Relaxed structures from a DFT study of an O vacancy in amorphous In2O3

They can include metastable forms and reference structures, such as a clean host or a free molecule. Learned potentials proposed many of the starting structures, and made any amorphous part.

A periodic cell (In72O107, charge +2), relaxed in r2SCAN:
179
Lattice="13.5484 0 0 0 13.5484 0 0 0 13.5484" pbc="T T T"
O 5.367 4.73 0.122
In 9.562 6.348 0.098
In 0.452 2.502 0.176
In 3.961 11.425 0.387
In 12.778 6.658 0.608
In 11.281 3.687 0.672
O 13.085 8.8 0.866
O 0.94 0.517 0.953
O 9.827 8.284 1.123
O 2.742 9.583 1.072
O 3.105 6.321 1.248
O 11.287 10.742 1.187
In 4.304 8.094 1.32
O 5.819 11.108 1.34
In 12.578 12.579 1.298
In 9.297 0.806 1.544
In 6.631 5.651 1.544
O 11.144 5.682 1.499
In 9.255 10.512 1.479
O 4.517 2.235 1.579
In 2.925 0.678 1.724
In 3.726 4.31 1.663
O 8.264 12.527 1.682
O 8.592 5.368 1.939
O 6.256 7.651 1.906
O 13 3.092 1.98
O 0.569 6.04 2.017
O 10.255 2.632 2.141
O 7.69 2.067 2.331
O 3.14 12.156 2.263
O 11.178 0.036 2.441
In 12.337 9.472 2.812
O 13.51 11.425 2.781
O 5.439 4.626 2.937
In 1.946 10.558 2.862
O 2.212 3.822 2.996
In 6.759 11.927 3.094
In 10.043 6.574 3.172
In 1.784 7.189 3.185
O 8.23 10.226 3.223
In 5.906 2.014 3.283
O 3.516 8.264 3.322
In 11.851 1.837 3.412
In 0.253 4.466 3.369
In 8.861 3.536 3.454
O 5.481 13.491 3.501
In 6.952 8.592 3.617
O 11.784 7.591 3.724
O 0.744 8.999 3.714
O 2.683 0.916 3.787
O 11.087 10.533 4.101
O 8.593 7.521 4.313
O 5.75 10.419 4.334
O 10.139 4.905 4.449
In 3.711 12.739 4.384
In 2.906 2.875 4.658
O 12.733 3.314 4.688
In 12.248 12.148 4.682
O 12.829 0.537 4.756
O 7.255 3.71 4.81
O 0.878 6.159 4.848
O 2.834 10.796 4.783
O 10.005 2.04 4.919
O 4.866 2.376 4.994
In 5.723 5.304 4.98
O 5.812 7.468 5.016
In 4.291 9.044 5.148
In 9.281 10.776 5.072
O 7.853 12.411 5.059
O 3.738 4.858 5.43
In 12.446 7.015 5.607
In 1.076 9.648 5.772
In 9.164 0.41 5.926
In 11.13 3.79 5.941
O 0.221 11.489 5.927
O 10.501 12.271 6.122
O 1.633 2.612 6.222
In 6.202 11.333 6.231
O 2.59 8.283 6.289
O 7.976 9.7 6.282
In 2.502 6.174 6.366
In 8.192 7.498 6.357
O 4.649 12.932 6.363
In 13.527 1.354 6.5
O 12.958 8.702 6.646
In 5.449 1.493 6.711
O 7.062 5.697 6.771
O 7.483 1.273 6.93
In 7.774 3.622 6.853
O 12.14 5.474 6.967
O 10.235 7.572 7.039
O 4.968 9.751 7.045
O 12.256 2.734 7.503
O 9.678 3.941 7.536
O 5.934 3.4 7.753
O 1.7 5.002 7.841
O 1.545 0.327 7.868
In 0.465 11.976 7.921
O 12.595 0.008 7.998
In 2.583 2.902 8.007
O 9.668 0.543 8.126
O 4.087 6.676 8.124
In 11.407 9.094 8.107
O 6.967 11.822 8.1
In 3.429 12.96 8.14
O 4.102 1.451 8.278
In 3.5 8.865 8.286
O 2.311 10.992 8.255
In 10.554 5.995 8.447
O 7.556 7.832 8.394
In 7.77 9.926 8.442
In 10.881 12.376 8.357
In 13.333 4.399 8.525
In 6.052 6.176 8.598
O 9.782 10.491 8.746
In 7.716 0.068 8.85
O 12.463 10.818 8.763
In 10.594 2.445 8.975
O 1.865 7.818 9.199
O 1.036 2.856 9.409
O 11.844 7.546 9.422
O 3.558 3.874 9.595
O 11.48 4.433 9.606
In 2.62 5.9 9.588
In 0.233 0.977 9.717
In 5.473 2.918 9.739
O 9.123 5.942 9.975
O 6.348 1.044 10.098
O 8.913 2.543 10.236
O 3.913 9.64 10.176
O 3.545 12.768 10.199
O 6.339 4.789 10.34
O 0.359 5.613 10.323
In 0.155 7.757 10.35
O 11.933 1.634 10.356
O 0.709 12.532 10.426
O 5.883 7.415 10.454
In 2.377 10.986 10.458
In 8.012 7.531 10.605
O 7.65 9.613 10.623
O 10.929 12.514 10.567
O 8.115 12.752 10.762
In 12.583 11.234 10.929
O 0.524 9.715 11.138
In 9.316 11.082 11.075
In 8.416 4.372 11.255
In 2.637 3.11 11.369
In 12.007 5.227 11.436
In 5.529 9.396 11.396
In 4.893 0.016 11.503
O 11.03 9.908 11.462
O 3.248 5.511 11.59
In 8.071 1.174 11.669
O 4.522 2.232 11.673
O 1.216 1.595 11.781
In 11.331 0.548 11.995
In 5.323 6.065 11.976
O 5.347 11.38 12.199
O 10.229 4.556 12.54
O 7.812 6.333 12.45
O 11.416 7.069 12.54
In 1.417 13.194 12.544
O 7.539 3.009 12.602
O 0.857 7.37 12.551
O 2.185 11.189 12.617
O 12.813 12.574 12.773
O 4.876 8.024 12.871
O 6.416 0.443 12.96
O 9.532 0.524 13.043
O 13.234 4.737 13.11
In 1.242 9.326 13.143
O 8.605 10.715 13.059
In 1.853 5.68 13.158
O 12.045 1.988 13.283
In 11.219 9.113 13.283
O 3.49 13.47 13.29
In 5.74 2.515 13.407
In 7.046 12.024 13.407
O 2.301 3.62 13.499

A periodic cell (In72O107, charge +2), relaxed in HSE06:
179
Lattice="13.5484 0 0 0 13.5484 0 0 0 13.5484" pbc="T T T"
O 5.388 4.756 0.124
In 9.566 6.35 0.1
In 0.447 2.539 0.162
In 3.942 11.431 0.385
In 12.804 6.639 0.621
In 11.247 3.688 0.699
O 0.974 0.596 0.925
O 13.081 8.79 0.88
O 9.785 8.298 1.039
O 2.732 9.583 1.07
O 3.072 6.304 1.2
O 11.242 10.694 1.216
In 4.273 8.065 1.315
O 5.791 11.133 1.343
In 12.49 12.494 1.304
In 9.203 10.454 1.43
In 9.284 0.787 1.547
O 4.531 2.244 1.541
O 11.143 5.693 1.499
In 6.627 5.667 1.578
In 2.919 0.682 1.7
In 3.726 4.33 1.658
O 8.252 12.511 1.689
O 8.588 5.396 1.923
O 6.225 7.658 1.924
O 12.98 3.091 1.972
O 10.233 2.621 2.149
O 0.521 6.054 2.1
O 3.091 12.161 2.238
O 11.169 0.06 2.401
O 7.699 2.011 2.417
In 12.309 9.454 2.835
In 1.913 10.561 2.839
O 13.486 11.407 2.765
O 5.405 4.683 2.937
O 2.233 3.825 3.01
In 6.77 11.87 3.102
In 5.862 1.885 3.221
In 10.034 6.512 3.206
In 1.745 7.195 3.222
O 8.242 10.18 3.209
O 3.485 8.225 3.314
In 11.843 1.825 3.411
In 0.267 4.428 3.368
In 8.855 3.469 3.517
O 5.469 13.407 3.485
In 6.957 8.554 3.64
O 0.721 9.007 3.718
O 2.75 0.926 3.761
O 11.735 7.59 3.765
O 11.105 10.537 4.141
O 8.576 7.464 4.34
O 5.771 10.373 4.346
O 10.15 4.85 4.445
In 3.694 12.717 4.367
In 2.95 2.874 4.659
O 12.724 3.302 4.676
O 2.827 10.782 4.737
In 12.248 12.137 4.744
O 12.811 0.526 4.766
O 10.001 2.01 4.926
O 4.916 2.361 4.946
O 7.284 3.8 4.856
O 0.883 6.159 4.885
In 5.721 5.308 4.982
O 5.773 7.451 5
In 4.276 9.025 5.128
In 9.279 10.777 5.063
O 7.852 12.382 5.051
O 3.755 4.834 5.477
In 12.472 7.008 5.617
In 1.074 9.631 5.761
In 9.156 0.394 5.938
O 0.244 11.472 5.935
In 11.141 3.782 5.953
O 10.488 12.271 6.133
O 1.661 2.57 6.199
In 6.185 11.306 6.238
O 2.58 8.272 6.283
O 8.008 9.689 6.287
O 4.638 12.912 6.344
In 2.515 6.165 6.375
In 8.223 7.501 6.392
In 13.526 1.358 6.498
O 12.953 8.705 6.634
In 5.463 1.495 6.683
O 7.054 5.734 6.818
O 7.474 1.226 6.923
In 7.776 3.676 6.879
O 12.137 5.477 6.974
O 4.917 9.75 7.018
O 10.237 7.58 7.093
O 12.261 2.737 7.497
O 9.687 3.923 7.536
O 5.957 3.36 7.743
O 1.705 4.995 7.841
O 1.535 0.311 7.874
In 0.468 11.971 7.922
In 2.569 2.889 7.997
O 12.601 13.544 7.979
O 9.661 0.542 8.133
O 4.09 6.689 8.142
In 11.432 9.107 8.115
O 6.979 11.804 8.085
In 3.425 12.972 8.12
O 4.09 1.453 8.211
In 3.486 8.876 8.293
O 2.307 11.009 8.28
O 7.554 7.873 8.405
In 7.826 9.946 8.446
In 10.885 12.398 8.384
In 13.338 4.397 8.534
In 10.593 6.019 8.484
In 6.056 6.239 8.618
O 9.819 10.504 8.748
In 7.699 0.064 8.832
O 12.474 10.832 8.773
In 10.59 2.452 8.976
O 1.872 7.809 9.202
O 1.013 2.835 9.368
O 11.881 7.574 9.428
O 3.536 3.837 9.601
O 11.501 4.445 9.623
In 2.63 5.894 9.574
In 0.228 0.966 9.711
In 5.478 2.937 9.722
O 9.123 5.963 9.961
O 6.349 1.064 10.079
O 3.908 9.65 10.182
O 3.584 12.771 10.169
O 11.921 1.597 10.323
O 8.936 2.575 10.255
O 6.331 4.81 10.319
O 0.372 5.613 10.331
In 0.181 7.758 10.364
O 5.907 7.441 10.474
In 2.397 11.02 10.469
O 0.709 12.543 10.461
In 8.028 7.551 10.607
O 7.674 9.625 10.623
O 10.945 12.519 10.59
O 8.149 12.79 10.729
In 12.588 11.24 10.935
In 9.315 11.113 11.097
O 0.514 9.72 11.154
In 8.428 4.396 11.252
In 2.643 3.07 11.361
In 5.527 9.408 11.398
In 4.898 0.022 11.493
In 12.033 5.209 11.463
O 11.025 9.954 11.512
O 3.291 5.55 11.551
In 8.077 1.191 11.653
O 4.528 2.228 11.653
O 1.216 1.592 11.753
In 11.338 0.579 12.004
In 5.341 6.089 11.98
O 5.337 11.38 12.206
O 7.846 6.342 12.42
O 7.525 3.022 12.572
O 10.241 4.573 12.552
O 11.455 7.053 12.551
O 0.878 7.388 12.553
O 2.169 11.202 12.621
In 1.401 13.212 12.566
O 12.795 12.602 12.81
O 6.419 0.459 12.937
O 4.896 8.037 12.883
O 9.541 0.58 13.044
O 8.556 10.771 13.047
O 13.293 4.773 13.114
In 1.882 5.686 13.081
In 1.238 9.334 13.144
O 12.055 2.098 13.194
In 11.245 9.08 13.28
O 3.493 13.466 13.275
In 5.727 2.552 13.361
In 7.004 12.052 13.434
O 2.31 3.63 13.456

A periodic cell (In72O107, charge +2), relaxed in r2SCAN:
179
Lattice="13.5484 0 0 0 13.5484 0 0 0 13.5484" pbc="T T T"
O 2.418 3.625 0.046
In 0.806 9.656 0.007
In 0.511 2.634 0.158
In 9.461 6.147 0.2
O 5.502 4.854 0.251
In 3.771 11.455 0.318
O 10.861 10.717 0.449
In 13.082 6.478 0.526
In 11.305 3.632 0.687
O 1.036 0.74 0.932
O 9.765 8.113 0.866
O 12.732 8.529 0.99
O 2.802 9.583 0.961
In 9.004 10.079 1.144
In 12.187 12.156 1.198
O 11.19 5.683 1.437
O 5.592 10.813 1.385
In 9.257 0.693 1.541
O 3.357 6.584 1.496
O 4.58 2.304 1.577
In 3.666 4.445 1.579
In 4.759 8.713 1.57
O 8.121 12.425 1.564
In 2.966 0.795 1.665
O 0.216 10.892 1.758
In 6.581 5.745 1.875
O 13.009 3.046 2.015
O 8.566 5.239 1.995
O 10.283 2.52 2.123
O 6.523 7.794 2.084
O 3.054 12.224 2.224
O 0.485 6.129 2.29
O 11.134 13.493 2.308
O 7.717 1.967 2.39
In 12.433 9.228 2.92
In 2.127 10.453 2.86
In 6.757 11.782 3.049
O 2.314 4.103 3.144
O 5.311 4.695 3.092
O 8.327 10.084 3.094
In 5.884 1.859 3.228
In 10.139 6.378 3.199
In 2.018 7.138 3.179
In 11.938 1.693 3.334
In 0.266 4.422 3.412
O 3.531 8.608 3.361
O 5.457 13.359 3.405
In 8.919 3.392 3.511
O 2.773 1.055 3.734
O 0.837 8.981 3.728
O 11.35 10.706 3.925
O 11.679 7.56 3.955
In 7.111 8.539 3.984
In 3.644 12.817 4.334
O 10.333 4.7 4.404
O 8.558 7.106 4.353
O 5.857 10.369 4.383
O 13.018 0.422 4.6
In 3.018 2.966 4.676
O 12.872 3.146 4.729
In 9.372 10.729 4.839
O 2.933 10.88 4.804
O 10.081 1.89 4.912
O 7.381 3.759 4.899
O 7.839 12.362 4.91
O 4.979 2.382 4.956
O 1.077 6.3 4.973
O 5.647 7.397 5.048
In 5.777 5.24 5.13
In 12.217 12.202 5.215
In 4.359 9.119 5.265
In 12.522 6.954 5.746
In 1.143 9.562 5.754
In 9.106 0.329 5.917
O 3.86 4.716 5.863
O 0.448 11.43 5.902
In 11.237 3.635 5.955
O 8.148 9.458 5.998
O 10.302 12.127 6.08
O 1.778 2.582 6.25
In 6.162 11.522 6.172
O 4.627 13.053 6.341
In 0.079 1.356 6.383
In 2.655 6.273 6.428
In 8.5 7.316 6.427
O 2.7 8.385 6.462
In 5.486 1.581 6.736
O 13.012 8.728 6.653
O 7.517 1.268 6.946
In 7.861 3.643 6.94
O 7.125 5.712 6.88
O 12.28 5.314 6.99
O 10.499 7.392 7.001
O 5.117 9.865 7.132
O 12.442 13.156 7.307
O 12.344 2.589 7.51
O 9.795 3.865 7.554
O 6.003 3.392 7.779
O 1.396 0.298 7.926
O 1.78 5.217 7.933
In 0.498 11.903 7.942
O 7.252 11.914 7.863
In 2.747 3.232 7.953
O 9.71 0.459 8.131
In 3.381 13.133 8.091
O 4.057 1.595 8.239
In 11.523 9.027 8.165
In 7.829 9.935 8.179
O 4.173 6.874 8.314
O 2.432 11.082 8.35
O 7.805 7.856 8.381
In 3.54 8.999 8.421
In 10.865 12.271 8.407
In 10.72 5.885 8.512
O 9.897 10.366 8.459
In 13.459 4.415 8.553
In 6.201 6.399 8.704
In 7.741 0.111 8.881
In 10.723 2.296 8.933
O 12.572 10.775 8.915
O 1.154 2.923 9.29
O 12.024 7.432 9.356
O 11.619 4.247 9.643
O 1.851 8.045 9.638
O 3.595 4.05 9.716
In 2.655 6.092 9.738
In 0.525 1.073 9.813
In 5.489 3.028 9.772
O 9.202 5.955 9.902
O 6.372 1.146 10.098
O 12.024 1.071 10.087
O 3.647 12.981 10.137
O 9.113 2.469 10.277
O 6.488 4.836 10.28
O 4.034 9.718 10.294
O 7.485 9.869 10.281
O 0.52 5.542 10.44
O 0.804 12.538 10.435
In 2.65 11.208 10.525
O 6.201 7.539 10.59
In 8.404 7.766 10.629
In 0.058 7.67 10.739
O 10.787 12.206 10.695
O 8.078 12.805 10.793
In 12.66 11.379 10.981
In 8.568 4.375 11.145
In 9.075 10.99 11.156
O 9.936 9.052 11.312
In 5.728 9.509 11.43
In 4.881 0.22 11.542
In 2.727 3.384 11.546
In 12.149 4.961 11.486
In 8.08 1.203 11.693
O 1.357 1.689 11.723
O 4.599 2.4 11.727
O 3.625 5.787 11.658
O 13.028 9.573 11.84
In 11.315 0.546 11.972
In 5.79 6.039 12
O 12.017 6.945 12.243
O 5.188 11.486 12.222
O 7.923 6.313 12.362
O 7.58 3.083 12.516
O 10.257 4.559 12.537
O 1.973 11.212 12.54
In 1.344 13.304 12.64
O 1.124 7.653 12.795
O 12.787 12.678 12.772
In 11.226 8.829 12.938
O 7.96 10.456 12.935
O 6.404 0.54 13.016
O 9.544 0.52 13.041
O 12.107 2.124 13.009
O 4.943 8.156 13.02
In 3.054 7.18 13.06
O 13.17 4.549 13.227
O 3.469 13.496 13.242
In 5.829 2.674 13.456
In 6.823 12.077 13.463

A periodic cell (In72O107, charge +2), relaxed in HSE06:
179
Lattice="13.5484 0 0 0 13.5484 0 0 0 13.5484" pbc="T T T"
In 0.816 9.653 0.005
In 0.503 2.646 0.134
O 2.422 3.626 0.071
O 5.507 4.853 0.242
In 9.451 6.146 0.221
In 3.764 11.459 0.31
In 13.065 6.479 0.544
O 10.884 10.698 0.483
In 11.3 3.628 0.687
O 9.768 8.117 0.824
O 1.068 0.769 0.886
O 12.742 8.524 1.002
O 2.797 9.607 0.97
In 9.031 10.067 1.155
In 12.193 12.154 1.186
O 5.581 10.822 1.398
In 9.26 0.7 1.537
O 11.177 5.674 1.454
O 3.325 6.567 1.485
In 2.97 0.792 1.647
O 4.604 2.289 1.559
In 3.67 4.447 1.6
In 4.746 8.731 1.562
O 8.097 12.466 1.596
O 0.219 10.9 1.733
In 6.566 5.762 1.857
O 12.998 3.012 1.99
O 8.545 5.28 2.002
O 10.267 2.529 2.123
O 6.496 7.803 2.083
O 3.044 12.235 2.198
O 0.491 6.102 2.287
O 11.151 13.509 2.274
O 7.714 1.952 2.429
In 2.108 10.472 2.839
In 12.416 9.212 2.925
O 2.311 4.049 3.14
O 5.295 4.743 3.075
O 8.344 10.086 3.094
In 6.777 11.762 3.077
In 5.865 1.787 3.205
In 10.131 6.348 3.227
In 1.997 7.148 3.166
In 11.917 1.694 3.341
O 3.52 8.591 3.348
In 0.274 4.377 3.361
O 5.459 13.314 3.407
In 8.897 3.359 3.544
O 2.82 1.045 3.711
O 0.827 8.994 3.703
O 11.691 7.524 3.952
In 7.114 8.535 3.97
O 11.356 10.681 3.951
In 3.649 12.801 4.322
O 10.273 4.686 4.427
O 8.595 7.166 4.375
O 5.874 10.344 4.393
O 12.976 0.438 4.638
In 3.035 2.948 4.679
O 12.825 3.184 4.688
O 2.921 10.881 4.76
O 10.042 1.881 4.905
O 4.996 2.362 4.931
O 7.374 3.817 4.921
In 9.369 10.731 4.857
O 7.825 12.337 4.94
O 1.086 6.341 4.973
O 5.659 7.407 5.031
In 5.77 5.269 5.112
In 4.346 9.107 5.241
In 12.219 12.194 5.227
In 12.53 6.944 5.744
In 1.135 9.528 5.727
O 3.861 4.738 5.813
In 9.097 0.323 5.925
O 0.433 11.387 5.904
In 11.214 3.641 5.954
O 8.166 9.477 6.036
O 10.304 12.15 6.05
O 1.772 2.552 6.223
In 6.148 11.484 6.197
O 4.621 13.033 6.337
In 0.059 1.353 6.418
In 2.641 6.258 6.415
In 8.5 7.348 6.445
O 2.69 8.369 6.454
O 13.017 8.707 6.648
In 5.494 1.581 6.717
O 7.501 1.228 6.948
In 7.846 3.701 6.946
O 7.114 5.755 6.901
O 12.273 5.32 6.992
O 10.489 7.396 7.035
O 5.039 9.863 7.098
O 12.449 13.123 7.322
O 12.266 2.564 7.465
O 9.773 3.883 7.556
O 6.015 3.37 7.778
O 1.389 0.278 7.938
O 1.802 5.194 7.928
In 0.508 11.883 7.926
O 7.22 11.877 7.892
In 2.692 3.181 7.961
O 9.702 0.446 8.137
In 3.378 13.134 8.08
O 4.046 1.592 8.188
In 11.565 9.03 8.172
In 7.91 9.953 8.217
O 4.183 6.875 8.345
O 7.81 7.885 8.404
In 3.521 8.988 8.414
O 9.96 10.381 8.433
O 2.425 11.096 8.375
In 10.885 12.292 8.447
In 10.712 5.904 8.531
In 13.446 4.469 8.561
In 6.209 6.438 8.718
In 7.726 0.094 8.863
In 10.708 2.305 8.929
O 12.615 10.773 8.942
O 1.04 2.883 9.164
O 12.043 7.441 9.364
O 11.618 4.27 9.646
O 1.86 8.008 9.641
O 3.542 3.981 9.737
In 2.666 6.066 9.731
In 0.499 1.069 9.821
In 5.486 3.033 9.758
O 9.204 5.971 9.926
O 12.002 1.062 10.082
O 6.378 1.154 10.083
O 3.702 12.974 10.115
O 9.131 2.496 10.291
O 6.473 4.842 10.27
O 4.027 9.723 10.272
O 7.5 9.878 10.314
O 0.517 5.537 10.433
In 2.68 11.234 10.526
O 0.823 12.574 10.483
O 6.219 7.545 10.618
In 0.077 7.661 10.748
In 8.41 7.774 10.658
O 10.812 12.181 10.714
O 8.13 12.831 10.759
In 12.691 11.388 10.994
In 8.578 4.383 11.157
In 9.077 11.011 11.197
O 9.924 9.065 11.337
In 5.706 9.507 11.408
In 4.906 0.219 11.534
In 12.148 4.967 11.495
In 2.787 3.376 11.609
O 3.639 5.777 11.649
In 8.093 1.205 11.675
O 1.378 1.722 11.692
O 4.637 2.395 11.732
O 13.036 9.583 11.854
In 11.323 0.557 11.978
In 5.8 6.025 11.992
O 12.046 6.951 12.245
O 5.201 11.465 12.238
O 7.923 6.3 12.373
O 7.586 3.074 12.507
O 1.983 11.215 12.526
O 10.261 4.581 12.552
In 1.359 13.319 12.618
O 1.144 7.664 12.798
O 12.79 12.703 12.777
In 11.241 8.828 12.932
O 6.421 0.525 12.996
O 9.556 0.553 13.038
O 12.109 2.164 12.965
O 4.913 8.171 13.02
O 8.006 10.524 12.978
In 3.058 7.153 13.056
O 13.167 4.564 13.234
O 3.479 13.492 13.219
In 5.851 2.672 13.452
In 6.803 12.076 13.513

A periodic cell (In72O107, charge +2), relaxed in r2SCAN:
179
Lattice="13.5484 0 0 0 13.5484 0 0 0 13.5484" pbc="T T T"
In 0.578 2.741 0.125
In 9.481 6.234 0.124
O 5.479 4.843 0.224
In 3.871 11.447 0.318
O 10.919 10.77 0.388
In 12.846 6.572 0.592
In 11.178 3.599 0.69
O 1.089 0.856 0.897
O 9.819 8.163 0.867
O 2.841 9.626 0.947
O 12.743 8.61 0.964
In 9.063 10.172 1.124
In 12.264 12.168 1.149
In 4.406 8.198 1.292
O 5.716 11.082 1.296
O 11.155 5.627 1.442
O 3.144 6.416 1.362
In 9.288 0.691 1.542
O 4.595 2.291 1.543
O 8.238 12.439 1.531
In 3.001 0.757 1.685
In 3.772 4.363 1.665
O 0.275 10.906 1.694
In 6.643 5.685 1.796
O 12.957 3.091 1.906
O 8.617 5.252 1.952
O 6.311 7.7 2.001
O 10.289 2.505 2.16
O 0.46 6.093 2.206
O 3.08 12.216 2.219
O 11.221 13.538 2.222
O 7.758 1.957 2.426
In 2.133 10.438 2.808
In 12.405 9.276 2.892
O 8.312 10.082 3.046
In 6.771 11.835 2.988
O 2.268 3.959 3.061
O 5.378 4.663 3.079
In 5.909 1.894 3.219
In 10.091 6.397 3.19
In 1.887 7.135 3.189
In 11.971 1.689 3.314
O 3.476 8.454 3.285
In 0.245 4.426 3.377
O 5.473 13.407 3.409
In 8.938 3.37 3.561
O 0.794 9 3.704
O 2.752 0.992 3.753
In 7.007 8.537 3.791
O 11.678 7.556 3.887
O 11.324 10.742 3.887
O 8.532 7.217 4.296
O 5.832 10.371 4.298
In 3.684 12.764 4.315
O 10.304 4.742 4.433
O 13.016 0.42 4.596
In 2.974 2.901 4.658
O 12.845 3.153 4.667
O 2.925 10.818 4.747
In 9.342 10.73 4.806
O 10.103 1.9 4.921
O 4.959 2.409 4.929
O 7.374 3.754 4.894
O 0.991 6.227 4.929
O 7.849 12.369 4.867
O 5.661 7.391 5.007
In 5.761 5.236 5.132
In 4.337 9.083 5.17
In 12.208 12.2 5.216
In 12.423 6.99 5.744
In 1.125 9.584 5.726
O 3.812 4.71 5.813
In 9.122 0.323 5.903
O 0.458 11.461 5.886
In 11.265 3.664 5.956
O 8.113 9.544 6.025
In 6.197 11.448 6.125
O 10.297 12.114 6.074
O 1.714 2.632 6.235
O 4.655 13.01 6.296
In 0.077 1.333 6.386
In 2.596 6.267 6.377
In 8.447 7.392 6.375
O 2.663 8.362 6.379
O 12.958 8.779 6.6
In 5.52 1.55 6.673
O 7.128 5.729 6.846
O 7.543 1.264 6.918
In 7.886 3.664 6.926
O 12.273 5.342 6.999
O 10.468 7.422 6.983
O 5.068 9.845 7.036
O 12.445 13.17 7.293
O 12.402 2.627 7.518
O 9.819 3.868 7.544
O 6.024 3.382 7.716
O 1.404 0.313 7.897
In 2.808 3.271 7.862
O 1.762 5.228 7.912
In 0.504 11.911 7.937
O 7.213 11.92 7.856
In 3.401 13.123 8.039
O 9.73 0.49 8.128
O 4.058 1.581 8.132
O 4.168 6.887 8.235
In 11.511 9.068 8.168
In 7.845 9.961 8.195
O 7.805 7.882 8.345
In 3.529 9.01 8.344
O 2.438 11.106 8.303
In 10.888 12.314 8.435
In 10.734 5.921 8.533
O 9.897 10.422 8.518
In 13.484 4.407 8.563
In 6.198 6.402 8.672
In 7.756 0.108 8.857
In 10.732 2.345 8.925
O 12.574 10.804 8.917
O 12.038 7.47 9.337
O 1.283 2.953 9.353
O 1.819 8.064 9.525
O 3.708 4.087 9.555
In 5.559 3.048 9.723
O 11.656 4.277 9.662
In 2.688 6.146 9.675
In 0.585 1.077 9.779
O 9.184 5.976 9.876
O 12.08 1.12 10.037
O 6.4 1.153 10.056
O 3.609 13.043 10.103
O 4.067 9.765 10.182
O 9.135 2.537 10.273
O 6.465 4.867 10.287
O 7.489 9.881 10.287
O 0.826 12.55 10.405
O 0.549 5.541 10.45
O 6.177 7.54 10.49
In 2.686 11.225 10.496
In 8.37 7.78 10.611
In 0.068 7.666 10.715
O 10.831 12.272 10.705
O 8.137 12.849 10.79
In 12.689 11.43 10.995
In 9.122 11.007 11.098
In 8.512 4.44 11.151
O 9.95 9.055 11.249
In 2.732 3.302 11.29
In 5.701 9.501 11.395
In 4.929 0.184 11.489
O 4.583 2.364 11.635
In 12.22 4.841 11.567
O 3.494 5.677 11.594
In 8.137 1.25 11.673
O 1.369 1.693 11.72
O 13.058 9.598 11.817
In 11.421 0.718 11.948
In 5.623 6.187 12.015
O 5.212 11.519 12.132
O 7.89 6.344 12.344
O 11.869 6.9 12.262
O 7.576 3.108 12.504
O 2.013 11.228 12.513
O 10.254 4.575 12.556
In 1.425 13.322 12.642
O 12.21 2.564 12.697
O 1.066 7.602 12.727
O 12.83 12.834 12.752
O 5.098 8.114 12.891
In 11.237 8.889 12.87
O 8.075 10.532 12.899
O 6.453 0.577 12.962
O 9.69 0.792 13.043
In 2.084 5.873 13.106
O 0.076 4.83 13.168
O 3.518 13.499 13.246
In 5.787 2.686 13.358
In 6.881 12.115 13.397
O 2.516 3.756 13.459
In 0.923 9.584 13.483
